Relaxed surfaces of SrThGd11Cu3O24 (P1)

Miller indices refer to the conventional cell with roughly a = 7.0 Å, b = 7.3 Å, c = 11.1 Å, alpha = 90.9°, beta = 90.3°, gamma = 102.7°. A slab's termination, or an adsorbate's site, needn't be the most stable one. Unless it was free, the lattice is the bulk crystal's, which may come from another functional.

A (01-1) slab (6 Cu, 22 Gd, 48 O, 2 Sr and 2 Th atoms, net moment 14 μB), relaxed in r2SCAN with the first 36 atoms held:
80
Lattice="7.0015 0 0 1.7714 13.1423 0 0 0 26.7734" pbc="T T F"
O 2.739 9.805 10.998
O 6.859 0.554 11.072
O 2.152 3.201 11.109
O 5.316 5.95 11.532
O 6.13 12.742 11.513
Gd 7.464 4.654 11.617
Gd 8.309 11.528 11.701
Gd 2.049 0.979 11.861
Cu 5.342 1.169 11.92
Cu 6.11 7.596 11.91
Gd 2.54 7.702 11.898
Gd 4.045 4.016 12.153
O 7.016 9.245 12.229
Gd 4.857 10.541 12.17
O 6.191 2.757 12.345
O 2.38 5.533 12.522
O 3.285 12.001 12.674
O 4.642 8.299 12.801
O 3.923 1.796 12.898
O 7.097 4.748 13.876
O 7.735 11.675 13.987
O 1.392 1.28 14.1
O 2.107 7.876 14.117
O 3.919 4.16 14.457
O 5.347 10.738 14.508
Gd 6.751 2.585 14.573
Gd 7.515 9.423 14.698
Th 2.025 5.598 14.85
Gd 2.86 12.243 14.948
Cu 6.287 12.318 14.927
Gd 3.269 2.076 15.201
Gd 4.147 8.671 15.177
O 5.432 0.765 15.323
O 6.278 7.763 15.479
Sr 5.61 5.452 15.633
O 2.493 10.114 15.669
O 1.855 8.431 7.844
O 3.123 4.985 8.098
O 3.815 11.676 8.076
O 0.664 2.326 8.182
O 5.358 8.013 8.431
Gd 1.568 6.362 8.526
O 5.188 1.398 8.616
Gd 0.437 0.139 8.719
Th 3.622 9.477 8.755
Gd 2.801 2.891 8.942
Cu 6.157 2.986 8.949
Gd 5.776 12.517 9.146
O 7 4.682 9.197
Gd 4.904 5.938 9.195
Sr 7.191 9.208 9.438
O 7.897 11.565 9.353
O 2.38 0.761 9.682
O 3.14 7.138 9.844
O 4.732 3.645 9.943
O 5.298 10.49 10.031
O 7.516 7.021 10.836
O 1.535 3.392 15.87
O 4.828 12.982 15.882
O 3.621 6.697 16.072
O 5.897 3.22 16.869
O 1.077 5.955 17.064
O 2.259 12.517 17.112
O 7.029 9.943 17.181
Gd 5.819 0.796 17.634
O 3.716 2.113 17.642
Gd 6.694 7.732 17.718
O 4.572 8.972 17.652
Gd 0.951 3.728 17.947
Cu 4.458 3.815 17.919
Gd 2.272 10.254 17.879
Cu 5.511 10.618 18.02
Gd 2.355 0.194 18.131
O 5.27 5.527 18.149
Gd 3.108 6.632 18.179
O 6.28 12.28 18.331
O 0.662 1.659 18.631
O 2.951 4.46 18.718
O 1.649 8.226 18.663
O 4.026 11.238 18.887

A (01-1) slab (6 Cu, 22 Gd, 48 O, 2 Sr and 2 Th atoms, net moment 14 μB), relaxed in r2SCAN with the first 37 atoms held:
80
Lattice="7.0015 0 0 1.7714 13.1423 0 0 0 26.9256" pbc="T T F"
O 3.023 5.083 11.081
O 3.738 11.679 11.098
O 5.55 7.963 11.439
O 5.207 1.398 11.489
Gd 1.38 6.387 11.554
Gd 0.373 0.083 11.679
Th 3.657 9.4 11.831
Gd 2.719 2.904 11.929
Cu 6.147 2.978 11.908
Gd 4.9 5.878 12.182
Gd 5.778 12.474 12.158
O 7.063 4.568 12.304
O 7.91 11.566 12.46
O 2.353 0.774 12.65
Sr 7.242 9.255 12.614
O 3.165 7.229 12.795
O 4.717 3.622 12.883
O 5.293 10.474 13.05
O 7.518 7.016 13.876
O 2.739 9.805 14.045
O 6.859 0.554 14.119
O 2.152 3.201 14.156
O 5.316 5.95 14.579
O 6.13 12.742 14.56
Gd 7.464 4.654 14.664
Gd 8.309 11.528 14.748
Gd 2.049 0.979 14.908
Gd 2.54 7.702 14.945
Cu 5.342 1.169 14.967
Cu 6.11 7.596 14.957
Gd 4.045 4.016 15.2
Gd 4.857 10.541 15.217
O 7.016 9.245 15.276
O 6.191 2.757 15.392
O 2.38 5.533 15.569
O 3.285 12.001 15.721
O 4.642 8.299 15.848
O 2.176 10.727 8.046
O 2.792 0.572 8.168
O 1.44 4.194 8.187
O 3.745 6.973 8.263
O 5.989 3.207 8.619
Gd 2.124 8.536 8.679
Gd 1.211 2.07 8.776
O 6.99 9.669 8.752
Gd 3.562 4.84 8.906
Gd 4.032 11.678 8.918
Cu 6.921 4.839 8.963
Cu 7.753 11.373 8.962
Gd 4.751 1.24 9.15
Gd 5.638 7.846 9.186
O 7.741 6.509 9.288
O 8.709 13.064 9.273
O 4.051 9.407 9.546
O 3.175 2.673 9.746
O 6.268 12.136 9.816
O 5.503 5.521 9.913
O 1.76 8.514 10.878
O 0.623 2.323 11.016
O 3.891 1.822 15.919
O 7.063 4.857 16.99
O 7.756 11.734 17.048
O 1.349 1.284 17.096
O 2.046 7.829 17.143
O 5.32 10.826 17.539
Gd 6.736 2.608 17.601
O 4.053 4.159 17.584
Gd 7.51 9.42 17.68
Th 2.127 5.497 17.88
Gd 2.997 12.143 17.91
Cu 6.289 12.423 17.945
Gd 3.197 2.013 18.154
Gd 4.008 8.64 18.195
O 5.354 0.943 18.281
O 6.158 8.01 18.632
O 2.463 10.148 18.65
O 1.51 3.472 18.845
Sr 5.65 5.741 18.838
O 4.834 13.037 18.862
O 3.558 6.663 19.122

A (101) slab (6 Cu, 22 Gd, 48 O, 2 Sr and 2 Th atoms, net moment 14.1 μB), relaxed in r2SCAN with the first 33 atoms held:
80
Lattice="7.3428 0 0 1.4122 13.1542 0 0 0 26.8579" pbc="T T F"
O 0.506 1.993 11.289
Gd 7.778 6.171 11.648
O 5.957 7.611 11.58
O 7.503 11.755 11.743
Gd 4.177 6.312 11.783
O 2.341 8.045 11.773
Cu 3.133 9.77 11.974
Gd 2.402 3.111 12.134
Gd 5.646 13.05 12.211
Gd 6.009 3.081 12.273
Sr 7.429 9.385 12.283
O 3.849 11.466 12.272
Gd 1.999 13.047 12.264
O 0.554 4.299 12.899
O 4.182 4.298 12.916
O 6.026 1.003 13.242
O 2.375 1.08 13.269
O 2.227 10.013 13.589
O 7.772 6.941 13.866
O 4.144 6.817 14.022
O 6.012 10.04 14.115
Gd 2.306 7.926 14.749
Gd 4.114 11.153 14.748
O 5.98 12.655 14.653
O 2.298 12.715 14.756
Cu 5.228 1.215 14.88
Cu 1.585 1.295 14.924
Gd 7.786 11.252 14.935
O 5.922 2.976 14.983
O 2.266 3.047 15.071
Gd 0.545 4.716 15.063
Gd 4.156 4.655 15.137
Th 5.948 7.947 15.119
O 2.486 0.67 8.135
O 6.184 0.532 8.305
O 2.096 10.36 8.281
O 5.723 10.331 8.36
O 6.201 3.267 8.798
Gd 3.908 11.616 8.914
Gd 0.662 1.599 9.039
Gd 4.323 1.619 8.984
O 2.553 3.348 8.984
Cu 6.627 4.916 9.182
Cu 3.043 5.02 9.243
O 7.385 6.576 9.229
Th 7.564 11.557 9.231
O 3.809 6.709 9.257
Gd 2.151 8.44 9.312
Gd 5.732 8.325 9.391
O 7.618 9.307 9.986
O 2.188 12.663 10.024
O 5.616 12.693 9.968
O 3.889 9.57 10.319
O 5.977 4.929 10.858
O 2.34 5.141 10.895
O 4.225 2.007 11.217
O 6.03 5.703 15.824
O 3.956 9.087 15.767
O 7.974 9.091 15.812
O 2.309 5.877 15.926
O 4.47 1.342 16.538
O 0.831 1.458 16.568
O 4.113 11.612 16.965
O 7.718 11.616 17.03
Gd 6.266 2.481 17.35
Gd 2.661 2.577 17.483
O 5.917 8.042 17.502
O 4.454 3.982 17.569
O 0.722 4.358 17.649
Cu 1.69 5.988 17.666
Gd 4.109 9.596 18.005
Gd 7.738 9.556 18.047
Gd 2.262 12.663 18.026
Gd 5.891 12.656 18.1
Sr 5.869 5.814 18.183
O 2.157 7.595 18.189
O 2.662 0.805 18.697
O 6.35 0.793 18.657
O 2.254 10.532 18.828
O 5.907 10.546 18.906

A (10-1) slab (6 Cu, 22 Gd, 48 O, 2 Sr and 2 Th atoms, net moment 14.2 μB), relaxed in r2SCAN with the first 35 atoms held:
80
Lattice="7.3428 0 0 -1.6984 12.9697 0 0 0 27.3274" pbc="T T F"
O 0.779 3.019 11.507
O 2.375 6.606 11.643
O 6.026 6.547 11.699
Gd 2.449 1.562 12.074
Th 6.091 1.901 12.224
Gd 4.234 5.126 12.218
Gd 0.587 5.171 12.244
Cu 1.585 8.178 12.202
Gd -1.12 10.972 12.232
Gd 2.622 11.156 12.167
Cu 5.228 8.102 12.253
O 0.572 0.328 12.552
O 4.288 0.41 12.733
O 0.82 9.746 12.792
O 4.509 9.65 12.951
O 6.091 4.121 13.159
O 2.437 4.461 13.656
O 4.568 7.122 13.677
O 0.886 7.241 13.671
O 2.418 1.817 14.425
O 6.179 1.435 14.48
O -1.001 11.237 14.467
O 2.627 11.252 14.475
Cu 1.72 3.426 15.033
Gd 0.689 0.385 15.078
Gd 2.702 6.525 15.059
Gd 6.373 6.737 15.055
Gd 4.299 0.422 15.165
Gd 0.847 10.016 15.179
Gd 4.454 10.126 15.269
Sr 6.017 3.526 15.516
O 0.815 4.975 15.549
O 4.6 5.456 15.764
O 2.658 8.697 15.769
O -1.049 8.756 15.791
O 6.119 3.21 7.954
O 2.415 4.222 8.395
O -1.331 10.659 8.505
O 0.606 7.703 8.652
O 4.114 7.724 8.687
O 2.289 11.164 8.705
Gd 4.199 3.152 9.196
Gd 0.631 3.288 9.226
Gd 2.393 6.372 9.243
Gd 0.526 9.751 9.269
Gd 4.164 9.819 9.335
Sr -1.541 12.847 9.331
Cu 1.538 12.653 9.368
O 2.451 1.338 9.541
Gd 6.027 6.783 9.472
O 6.136 1.814 9.859
O 4.4 5.217 9.968
O 0.363 5.277 9.997
O 5.936 8.964 10.749
O 2.288 9.159 10.802
O 0.649 11.821 10.767
O 4.445 11.574 10.885
O 4.11 2.965 11.488
O 0.813 12.696 16.437
O 0.96 2.546 16.528
O 4.49 12.573 16.488
O 4.558 2.079 16.752
O -0.749 6.436 17.4
O 2.485 6.37 17.362
O 0.704 10.135 17.635
O 4.352 10.055 17.719
Gd 0.891 4.791 17.799
Cu 0.066 11.833 17.932
Cu 3.716 11.757 18.036
Gd 6.373 1.471 18.102
Gd 2.857 1.64 18.057
Th 4.51 5.339 18.092
Gd 2.639 8.519 18.068
Gd -1.105 8.571 18.101
O 6.285 3.76 18.377
O 0.989 0.4 18.597
O 2.794 3.833 18.622
O 4.682 0.282 18.853
O 4.458 7.422 18.921
O 0.759 8.472 19.316

A (011) slab (6 Cu, 22 Gd, 48 O, 2 Sr and 2 Th atoms, net moment 14 μB), relaxed in r2SCAN with the first 34 atoms held:
80
Lattice="7.0015 0 0 -1.4908 13.3356 0 0 0 27.191" pbc="T T F"
Gd 4.906 10.958 11.519
O -0.117 12.04 11.492
Gd 5.692 4.089 11.76
O 1.89 8.975 11.773
O 2.945 2.04 11.959
Cu 4.375 0.885 12.14
Gd 0.948 0.873 12.216
Th 0.254 7.421 12.243
O 4.332 13.099 12.334
Gd 2.274 4.311 12.562
O 5.326 6.182 12.612
Gd 1.454 10.975 12.612
Sr 3.839 8.073 12.701
O -0.663 9.603 12.795
O 0.381 3.023 12.87
O 2.147 6.467 13.388
O 1.944 13.183 13.403
O 4.419 3.963 13.788
O 3.613 10.491 13.815
O 0.581 0.645 14.453
O -0.238 7.397 14.619
Gd 4.113 12.81 14.678
O 2.152 4.066 14.891
Gd 4.979 5.918 14.87
O 1.239 10.618 14.913
Cu 3.571 2.916 15.056
Gd -0.862 9.548 15.082
Gd 0.277 2.785 15.204
Cu 2.708 9.515 15.183
O 5.088 1.89 15.263
O 4.115 8.291 15.262
Gd 1.498 6.278 15.593
Gd 0.744 12.934 15.561
O -1.296 11.64 15.844
O 6.157 0.158 8.045
O 5.603 6.564 8.309
O 1.403 3.422 8.6
O 0.677 10.056 8.563
Gd 5.881 8.727 8.817
O 3.705 0.234 8.917
Gd 6.63 2.069 8.943
Gd 0.742 5.53 9.083
O 2.911 6.69 9.059
Cu 3.67 12.449 9.124
Cu 4.381 5.554 9.279
O 5.163 11.34 9.313
Gd 0.442 12.173 9.299
O 5.721 4.22 9.365
Gd 2.325 8.94 9.608
Gd 3.072 2.335 9.657
O 0.439 7.712 9.949
O 1.241 1.053 9.979
O 2.658 11.331 10.359
O 4.564 8.902 10.531
O 3.512 4.495 10.599
O 5.306 1.908 10.9
O 0.607 5.283 11.286
O -0.36 4.953 15.957
O 2.56 1.863 16.282
O 1.888 8.51 16.579
O 2.878 12.745 16.586
O 3.661 5.853 16.794
O 5.926 9.2 17.241
O 6.624 2.534 17.378
Gd 4.656 1.545 17.453
Gd 4.074 8.026 17.652
O 0.326 12.998 17.905
O 1.398 6.118 18.004
Cu 2.738 4.797 18.071
Gd 6.394 4.793 18.17
Th 5.562 11.392 18.176
O 4.204 3.681 18.282
Gd 0.459 8.275 18.432
Gd 1.008 1.597 18.602
O 5.756 6.898 18.698
O 3.806 10.037 18.705
Sr 2.178 11.707 18.8
O 6.153 0.171 18.884
O 1.495 3.74 18.982
O 0.275 10.359 19.252
